Relaxed structures: Pm-3n Nb3Ge(100) on Pm-3m TmTl(100)

1 cell of Nb3Ge(100) on 2 of TmTl(100), with [001] along [011]; the film is strained by +2.1% and +2.1% in the plane and −1.4% along its normal. The learned potential PET-MAD placed the film on the substrate, for up to three pairs of terminations. DFT then relaxed up to 6 Å on each side of the interface, with the rest of the substrate held and the rest of the film rigid, and the same atoms of each slab alone.

The interface (5 Ge, 15 Nb, 8 Tl and 8 Tm atoms), relaxed in r2SCAN+rVV10:
36
Lattice="3.7073 3.7073 0 -3.7073 3.7073 0 0 0 40.32" pbc="T T F"
Tl -1.853 5.558 7.05
Tl 1.855 5.558 7.05
Tm -3.707 3.707 8.809
Tm 0.001 3.707 8.809
Tl -1.847 1.858 10.678
Tl -1.847 5.565 10.678
Tm 0 0 12.639
Tm 0 3.707 12.639
Tl -1.854 1.854 14.493
Tl 1.854 1.854 14.493
Tm -0.001 3.707 16.374
Tm 3.707 3.707 16.443
Tl 1.852 1.853 18.271
Tl 1.852 5.56 18.352
Tm -0.002 3.707 20.115
Tm 3.705 3.707 20.272
Nb 1.851 5.56 21.858
Nb 0.906 2.798 23.012
Nb -0.911 4.616 23.012
Ge 3.705 3.707 23.127
Nb 1.851 5.56 24.299
Nb 0.935 0.938 25.565
Nb 2.766 2.768 25.564
Ge -0.003 3.707 25.566
Nb 1.85 5.56 26.836
Nb 0.929 2.773 28.089
Ge 3.706 3.706 28.087
Nb -0.936 4.641 28.088
Nb 1.85 5.558 29.379
Ge -0.006 3.704 30.535
Nb 0.93 0.933 30.62
Nb 2.772 2.776 30.617
Nb 1.846 5.563 32.049
Ge -0.003 0.003 33.02
Nb 0.878 2.813 32.982
Nb -0.894 4.589 32.979

The strained slab of Pm-3n Nb3Ge(100) alone (5 Ge and 15 Nb atoms), relaxed in r2SCAN+rVV10:
20
Lattice="3.7073 3.7073 0 -3.7073 3.7073 0 0 0 25.6" pbc="T T F"
Nb 1.849 5.56 7.229
Ge 3.702 3.707 8.378
Nb 0.9 2.801 8.483
Nb -0.91 4.613 8.483
Nb 1.848 5.561 9.598
Nb 0.934 0.939 10.909
Nb 2.762 2.767 10.91
Ge -0.006 3.707 10.968
Nb 1.848 5.56 12.203
Nb 0.926 2.773 13.454
Ge 3.704 3.706 13.453
Nb -0.938 4.641 13.454
Nb 1.848 5.558 14.745
Ge -0.009 3.704 15.9
Nb 0.928 0.933 15.985
Nb 2.77 2.776 15.982
Nb 1.844 5.563 17.415
Nb 0.876 2.813 18.347
Nb -0.896 4.589 18.344
Ge 3.701 3.711 18.385

The interface (5 Ge, 15 Nb, 8 Tl and 8 Tm atoms), relaxed in r2SCAN+rVV10:
36
Lattice="3.7073 3.7073 0 -3.7073 3.7073 0 0 0 40.32" pbc="T T F"
Tl -1.853 5.558 6.67
Tl 1.855 5.558 6.67
Tm -3.707 3.707 8.43
Tm 0.001 3.707 8.43
Tl -1.847 1.858 10.298
Tl -1.847 5.565 10.298
Tm 0 0 12.259
Tm 0 3.707 12.259
Tl -1.854 1.854 14.113
Tl 1.854 1.854 14.113
Tm 0 3.706 15.94
Tm 3.707 3.706 16.155
Tl 1.853 5.559 17.881
Tl -1.852 5.558 17.958
Tm 0.002 3.704 19.477
Tm -3.697 3.713 20.397
Ge 1.863 1.873 22.284
Nb 0.94 4.655 22.347
Nb -0.913 2.804 22.355
Nb 0.01 0.02 23.4
Ge -1.843 1.874 24.818
Nb 0.93 2.81 24.765
Nb -0.907 4.647 24.766
Nb 0.01 0.021 26.013
Ge 1.864 1.874 27.293
Nb -0.908 2.805 27.294
Nb 0.93 4.652 27.291
Nb 0.008 0.022 28.571
Ge -1.846 1.874 29.748
Nb 0.919 2.815 29.846
Nb -0.904 4.64 29.85
Nb 0.01 0.018 31.177
Ge 1.858 1.875 32.347
Nb -0.95 2.774 32.277
Nb 0.967 4.689 32.271
Nb 0.006 0.021 33.539

The strained slab of Pm-3n Nb3Ge(100) alone (5 Ge and 15 Nb atoms), relaxed in r2SCAN+rVV10:
20
Lattice="3.7073 3.7073 0 -3.7073 3.7073 0 0 0 25.6" pbc="T T F"
Ge 1.871 1.872 7.176
Nb -0.963 2.744 7.226
Nb 0.996 4.708 7.226
Nb 0.017 0.018 8.166
Nb 0.941 2.801 9.624
Nb -0.907 4.648 9.624
Ge -1.836 1.871 9.692
Nb 0.017 0.017 10.865
Ge 1.869 1.87 12.143
Nb -0.903 2.801 12.144
Nb 0.936 4.647 12.141
Nb 0.014 0.018 13.42
Ge -1.84 1.87 14.597
Nb 0.925 2.811 14.696
Nb -0.899 4.636 14.699
Nb -3.692 3.721 16.027
Nb -0.945 2.77 17.127
Nb 0.972 4.685 17.121
Ge 1.864 1.871 17.197
Nb 0.012 0.017 18.388

The interface (5 Ge, 15 Nb, 8 Tl and 8 Tm atoms), relaxed in r2SCAN+rVV10:
36
Lattice="3.7073 3.7073 0 -3.7073 3.7073 0 0 0 40.32" pbc="T T F"
Tm -0.005 3.7 7.154
Tm -0.005 7.407 7.154
Tl 1.853 1.853 8.939
Tl 1.853 5.56 8.939
Tm -0.003 3.706 10.979
Tm 3.705 3.706 10.979
Tl -1.854 1.854 12.903
Tl 1.854 1.854 12.903
Tm 0 0 14.756
Tm 0 3.707 14.756
Tl -1.816 1.888 16.597
Tl -1.903 5.508 16.657
Tm 0.081 3.781 18.485
Tm -0.112 7.296 18.618
Tl -1.675 2.025 20.276
Tl -1.98 5.425 20.37
Nb 0.292 3.989 21.657
Nb -0.491 1.381 23.037
Nb -2.314 3.204 23.037
Ge -1.365 6.037 23.122
Nb 0.469 4.164 24.178
Nb -2.333 5.069 25.518
Ge -1.401 2.294 25.553
Nb -0.467 6.935 25.567
Nb 0.442 4.136 26.829
Nb -0.477 1.353 28.071
Nb -2.341 3.22 28.07
Ge -1.407 5.993 28.069
Nb 0.445 4.137 29.361
Ge -1.412 2.283 30.517
Nb -2.341 5.062 30.599
Nb -0.475 6.927 30.601
Nb 0.441 4.142 32.031
Nb -0.527 1.392 32.964
Nb -2.299 3.168 32.961
Ge -1.409 5.997 33.002

The slab of Pm-3m TmTl(100) alone (8 Tl and 8 Tm atoms), relaxed in r2SCAN+rVV10:
16
Lattice="3.7073 3.7073 0 -3.7073 3.7073 0 0 0 26.88" pbc="T T F"
Tm -0.005 3.7 6.831
Tm -0.005 7.407 6.831
Tl 1.853 1.853 8.616
Tl 1.853 5.56 8.616
Tm -0.003 3.706 10.656
Tm 3.705 3.706 10.656
Tl -1.854 1.854 12.58
Tl 1.854 1.854 12.58
Tm 0 0 14.433
Tm 0 3.707 14.433
Tl -1.849 1.858 16.322
Tl 1.85 1.851 16.322
Tm 0.009 3.717 18.196
Tm -0.007 7.406 18.197
Tl 1.827 1.831 19.907
Tl -1.825 1.879 19.909
